Relaxed surfaces of La4Bi2O (P4/nmm)

Miller indices refer to the conventional cell with roughly a = 4.8 Å, c = 18.2 Å. A slab's termination, or an adsorbate's site, needn't be the most stable one. Unless it was free, the lattice is the bulk crystal's, which may come from another functional.

A (001) slab (4 Bi, 8 La and 2 O atoms, net moment 3 μB), relaxed in r2SCAN+rVV10:
14
Lattice="4.7065 0 0 0 4.7065 0 0 0 31.5061" pbc="T T F"
La 1.177 1.177 7.914
Bi 3.53 3.53 8.293
O 1.177 1.177 10.136
La 3.53 1.177 11.013
La 1.177 3.53 11.013
Bi 3.53 3.53 13.573
La 1.177 1.177 14.502
La 3.53 3.53 17.004
Bi 1.177 1.177 17.933
La 3.53 1.177 20.493
La 1.177 3.53 20.493
O 3.53 3.53 21.37
Bi 1.177 1.177 23.213
La 3.53 3.53 23.592

A (114) slab (16 Bi, 32 La and 8 O atoms, net moment 10.6 μB), relaxed in r2SCAN+rVV10 with the first 18 atoms held:
56
Lattice="6.6561 0 0 0 23.0278 0 0 0 27.5276" pbc="T T F"
La 0 11.45 11.7
O 3.328 6.004 11.921
O 0 18.889 12.891
La 3.328 13.443 13.112
La 0 2.125 13.251
Bi 3.328 2.555 13.556
La 1.664 5.672 13.725
La 4.992 5.672 13.725
Bi 0 14.241 13.678
La 1.664 17.297 13.803
La 4.992 17.297 13.803
Bi 0 8.728 13.85
Bi 3.328 20.413 13.972
La 0 20.843 14.276
La 3.328 9.526 14.416
O 0 4.08 14.636
O 3.328 16.965 15.607
La 0 11.519 15.828
La 0 6.224 7.955
Bi 3.328 6.659 8.063
La 1.646 9.777 8.257
La 5.01 9.777 8.257
Bi 0 12.738 8.515
O 0 8.051 9.198
La 3.328 13.206 9.165
O 3.328 20.643 10.383
La 3.328 4.206 10.536
La 0 15.306 10.554
Bi 0 4.536 10.782
Bi 3.328 16.188 10.924
La 1.659 7.658 11.037
La 4.997 7.658 11.037
La 1.6 19.295 10.995
La 5.056 19.295 10.995
Bi 3.328 10.625 11.176
Bi 0 22.364 11.283
La 3.328 22.588 11.506
La 3.328 0.381 16.021
Bi 0 0.604 16.245
Bi 3.328 12.344 16.352
La 1.6 3.674 16.533
La 5.056 3.674 16.533
La 1.659 15.311 16.491
La 4.997 15.311 16.491
Bi 3.328 6.781 16.604
Bi 0 18.433 16.746
La 0 7.663 16.974
La 3.328 18.763 16.992
O 3.328 2.326 17.145
O 0 14.918 18.33
La 3.328 9.763 18.363
Bi 0 10.231 19.013
La 1.646 13.192 19.271
La 5.01 13.192 19.271
Bi 3.328 16.31 19.464
La 0 16.745 19.572

A (113) slab (16 Bi, 32 La and 8 O atoms, net moment 11.5 μB), relaxed in r2SCAN+rVV10:
56
Lattice="6.6561 0 0 3.328 21.2779 0 0 0 26.5209" pbc="T T F"
Bi 6.656 14.079 7.918
La 6.656 7.564 8.043
La 5.01 11.115 8.002
La 8.302 11.115 8.002
Bi 3.328 8.02 8.134
La 3.328 14.62 8.511
O 6.656 0.836 8.807
O 6.656 9.489 9.132
Bi 3.328 2.658 9.441
La 5.057 20.835 9.564
La 8.255 20.835 9.564
La 6.656 2.872 9.705
La 6.656 16.858 9.658
Bi 3.328 17.787 9.916
La 3.328 5.748 10.811
Bi 3.328 12.28 10.807
La 1.667 9.294 10.988
La 4.989 9.294 10.988
Bi 6.656 6.158 11.077
La 6.656 13.189 11.242
O 6.656 20.722 11.462
O 3.328 7.771 12.053
Bi 6.656 1.04 12.435
La 3.328 15.35 12.377
La 3.328 1.528 12.605
La 5.002 19.253 12.627
La 8.31 19.253 12.627
Bi 6.656 16.192 12.905
Bi 6.656 10.748 13.616
La 6.656 4.134 13.916
La 1.654 7.687 13.894
La 5.002 7.687 13.894
Bi 3.328 4.622 14.086
La 3.328 11.59 14.144
O 3.328 19.169 14.468
O 6.656 6.218 15.059
La 6.656 13.751 15.278
Bi 6.656 20.781 15.444
La 4.989 17.646 15.533
La 8.323 17.646 15.533
Bi 3.328 14.66 15.714
La 3.328 21.192 15.71
Bi 3.328 9.153 16.605
La 3.328 2.79 16.816
La 6.656 10.082 16.863
La 1.599 6.105 16.957
La 5.057 6.105 16.957
Bi 6.656 3.004 17.079
O 6.656 17.451 17.388
O 3.328 4.826 17.713
La 3.328 12.32 18.01
Bi 3.328 18.92 18.387
La 5.01 15.825 18.519
La 8.302 15.825 18.519
La 6.656 19.376 18.478
Bi 6.656 12.861 18.603

A (103) slab (12 Bi, 24 La and 6 O atoms, net moment 15.3 μB), relaxed in r2SCAN+rVV10:
42
Lattice="4.7065 0 0 0 23.5039 0 0 0 26.8467" pbc="T T F"
La 1.177 2.218 7.684
La 1.177 5.868 8.393
La 3.53 17.626 8.409
Bi 1.177 15.563 9.257
Bi 3.53 3.847 9.429
La 3.53 0.372 9.52
La 1.177 12.302 9.61
O 1.177 0.92 9.85
Bi 1.177 8.761 9.925
Bi 3.53 20.386 10.084
O 3.53 12.521 10.157
La 1.177 18.178 11.404
La 3.53 6.6 11.513
La 3.53 14.589 11.508
La 1.177 22.445 11.495
La 1.177 2.853 11.585
La 3.53 10.555 11.604
O 3.53 8.429 13.043
Bi 3.53 0.987 13.075
Bi 1.177 12.629 13.102
La 1.177 9.021 13.418
La 3.53 21.022 13.428
Bi 3.53 17.414 13.745
Bi 1.177 5.552 13.771
O 1.177 21.614 13.804
La 1.177 19.489 15.242
La 3.53 3.686 15.262
La 1.177 15.454 15.338
La 1.177 23.443 15.333
La 3.53 7.599 15.351
La 3.53 11.865 15.443
O 1.177 17.523 16.69
Bi 1.177 9.657 16.763
Bi 3.53 21.283 16.921
O 3.53 5.619 16.996
La 3.53 17.741 17.237
La 1.177 6.167 17.326
Bi 1.177 2.692 17.418
Bi 3.53 14.48 17.589
La 1.177 12.417 18.438
La 3.53 0.671 18.453
La 3.53 4.321 19.163

A (105) slab (16 Bi, 32 La and 8 O atoms, net moment 16.5 μB), relaxed in r2SCAN+rVV10:
56
Lattice="4.7065 0 0 0 30.114 0 0 0 27.2813" pbc="T T F"
La 1.177 0.543 7.767
Bi 1.177 10.342 8.659
La 1.177 3.948 8.98
Bi 3.53 25.017 9.065
La 1.177 13.791 9.212
La 3.53 28.456 9.165
La 3.53 19.262 9.25
La 3.53 7.981 9.475
La 1.177 22.617 9.541
O 1.177 28.944 9.645
Bi 3.53 1.815 9.829
O 3.53 13.85 9.809
Bi 1.177 17.04 9.755
La 3.53 11.607 10.732
La 1.177 26.665 10.844
Bi 1.177 6.267 11.35
O 3.53 9.171 11.421
La 1.177 0.343 11.729
La 3.53 15.514 11.669
Bi 3.53 21.412 11.789
La 1.177 9.691 12.051
La 3.53 24.797 12.426
La 3.53 3.986 12.458
La 1.177 18.945 12.497
Bi 1.177 13.221 12.713
Bi 3.53 28.312 12.822
O 1.177 25.314 12.933
La 3.53 7.83 13.457
La 1.177 22.975 13.824
O 3.53 5.49 14.349
Bi 1.177 2.492 14.459
Bi 3.53 17.584 14.568
La 3.53 11.86 14.785
La 1.177 26.818 14.824
La 1.177 6.007 14.855
La 3.53 21.114 15.23
Bi 1.177 9.393 15.492
La 3.53 0.348 15.552
La 1.177 15.29 15.612
O 1.177 21.634 15.86
Bi 3.53 24.537 15.931
La 3.53 4.139 16.437
La 1.177 19.197 16.549
Bi 3.53 13.765 17.526
O 1.177 16.954 17.472
Bi 1.177 28.99 17.453
O 3.53 1.861 17.636
La 3.53 8.187 17.741
La 1.177 22.824 17.806
La 1.177 11.543 18.031
La 1.177 2.348 18.116
La 3.53 17.014 18.069
Bi 1.177 5.787 18.216
La 3.53 26.856 18.301
Bi 3.53 20.463 18.622
La 3.53 0.147 19.514
